Relaxed structures: Cmce LaOS(201) on Fd-3m Ge(100)

1 cell of LaOS(201) on 3 of Ge(100), with [010] along [001]; the film is strained by −4.2% and −4.5% in the plane and +5.0% along its normal. The learned potential PET-MAD placed the film on the substrate, for up to three pairs of terminations. DFT then relaxed up to 6 Å on each side of the interface, with the rest of the substrate held and the rest of the film rigid, and the same atoms of each slab alone.

The interface (48 Ge, 6 H, 18 La, 18 O and 18 S atoms), relaxed in r2SCAN+rVV10:
108
Lattice="4.0008 4.0008 0 -8.0016 4.0008 0 0 0 57.6" pbc="T T F"
H -2.807 2.016 6.622
H -1.188 2.007 6.627
H 1.194 2.016 6.622
H -5.189 6.008 6.627
H -2.807 6.016 6.622
H -1.188 6.008 6.627
Ge -3.996 2.009 7.567
Ge 0.005 2.009 7.567
Ge -3.996 6.01 7.567
Ge 0.003 0.008 8.944
Ge -3.997 4.009 8.944
Ge 0.003 4.009 8.944
Ge -5.998 4.005 10.353
Ge -1.997 4.005 10.353
Ge 2.004 4.005 10.353
Ge -2 2.005 11.774
Ge 2.001 2.005 11.774
Ge -2 6.005 11.774
Ge -4.001 2 13.191
Ge 0 2 13.191
Ge -4.001 6.001 13.191
Ge 0 0 14.605
Ge -4.001 4.001 14.605
Ge 0 4.001 14.605
Ge -6.001 4.001 16.02
Ge -2 4.001 16.02
Ge 2 4.001 16.02
Ge -2 2 17.434
Ge 2 2 17.434
Ge -2 6.001 17.434
Ge -4.001 2 18.849
Ge 0 2 18.849
Ge -4.001 6.001 18.849
Ge 0 0 20.263
Ge -4.001 4.001 20.263
Ge 0 4.001 20.263
Ge -6.001 4.001 21.678
Ge -2 4.001 21.678
Ge 2 4.001 21.678
Ge -2 2 23.092
Ge 2 2 23.092
Ge -2 6.001 23.092
Ge -3.991 2.033 24.532
Ge -0.001 1.968 24.515
Ge -4.001 6.021 24.47
Ge -0.023 3.981 25.88
Ge -3.96 4.095 25.929
Ge -4.003 7.951 25.947
Ge 1.942 3.895 27.314
Ge -5.962 3.962 27.33
Ge -1.953 4.034 27.409
Ge -2.345 1.949 28.647
Ge -1.144 6.039 28.74
Ge 1.811 1.909 28.791
S -0.227 2.023 29.846
O -1.838 6.396 30.362
La -4.112 7.158 30.802
S 1.692 4.824 32.048
La -4.646 3.304 32.247
O -4.806 5.691 32.404
O -6.879 3.83 32.614
La 0.714 2.174 32.938
S -1.834 3.582 33.079
S -1.376 5.263 34.263
La -3.952 6.82 34.5
O -0.225 1.104 34.898
O 1.747 3.043 34.872
La -2.515 1.397 35.207
S -4.117 3.965 35.376
S -5.76 3.571 36.596
La 0.721 2.128 36.811
O -1.566 2.432 37.187
O 0.452 4.453 37.185
La -1.881 4.724 37.554
S -4.432 6.281 37.721
S -4.055 7.917 38.948
La -2.61 1.475 39.123
O -2.925 3.77 39.495
O -0.943 5.749 39.494
La -5.213 4.069 39.866
S 1.276 2.625 40.076
S -0.438 2.25 41.224
La -1.959 4.807 41.439
O -6.228 3.132 41.814
O -4.246 5.111 41.816
La -4.56 7.403 42.183
S 0.89 4.96 42.349
S -2.734 2.595 43.576
La -5.289 4.154 43.751
O 0.379 0.427 44.123
O 2.398 2.448 44.123
La 0.11 2.748 44.495
S -1.403 5.305 44.704
S -3.103 4.924 45.866
La 3.368 3.475 46.05
O 1.075 3.844 46.417
O -0.812 1.795 46.478
La -3.168 2.135 46.786
S -5.818 3.591 46.952
S -5.37 5.202 48.207
La 0.223 2.904 48.376
O -2.128 3.212 48.606
O -0.206 5.29 48.864
La -2.571 5.464 49.189
S 3.044 4.089 49.474
La -2.862 2.184 50.524
S 1.798 3.331 50.978
O -2.819 4.313 50.987

The strained slab of Cmce LaOS(201) alone (18 La, 18 O and 18 S atoms), relaxed in r2SCAN+rVV10:
54
Lattice="4.0008 4.0008 0 -8.0016 4.0008 0 0 0 34.56" pbc="T T F"
S -0.855 1.587 6.969
O -1.788 6.803 6.971
La -3.896 6.914 7.307
S 1.849 4.82 8.444
La -4.665 3.229 8.778
O -4.833 5.592 9.008
O -6.942 3.733 9.259
La 0.765 2.034 9.525
S -1.775 3.571 9.709
S -1.296 5.223 10.898
La -3.943 6.754 11.095
O 1.751 3.061 11.435
O -0.183 1.063 11.521
La -2.458 1.396 11.849
S -4.052 3.933 12.023
S -5.718 3.56 13.207
La 0.763 2.117 13.422
O -1.524 2.421 13.798
O 0.494 4.442 13.796
La -1.839 4.713 14.165
S -4.39 6.27 14.331
S -4.013 7.906 15.559
La -2.567 1.464 15.734
O -2.882 3.759 16.106
O -0.9 5.738 16.105
La -5.17 4.058 16.477
S 1.318 2.614 16.686
S -0.396 2.239 17.835
La -1.916 4.796 18.05
O -6.186 3.121 18.425
O -4.203 5.1 18.427
La -4.518 7.392 18.794
S 0.932 4.949 18.96
S -2.692 2.584 20.187
La -5.247 4.143 20.362
O -7.58 4.417 20.734
O -5.562 6.438 20.734
La 0.152 2.737 21.106
S -1.361 5.294 21.315
S -3.06 4.913 22.477
La 3.41 3.464 22.661
O 1.118 3.833 23.028
O -0.77 1.784 23.089
La -3.125 2.124 23.397
S -5.776 3.58 23.562
S -5.328 5.191 24.818
La 0.265 2.893 24.987
O -2.086 3.201 25.217
O -0.163 5.279 25.475
La -2.529 5.453 25.8
S 3.086 4.078 26.084
La -2.82 2.173 27.135
S 1.84 3.32 27.589
O -2.777 4.301 27.598
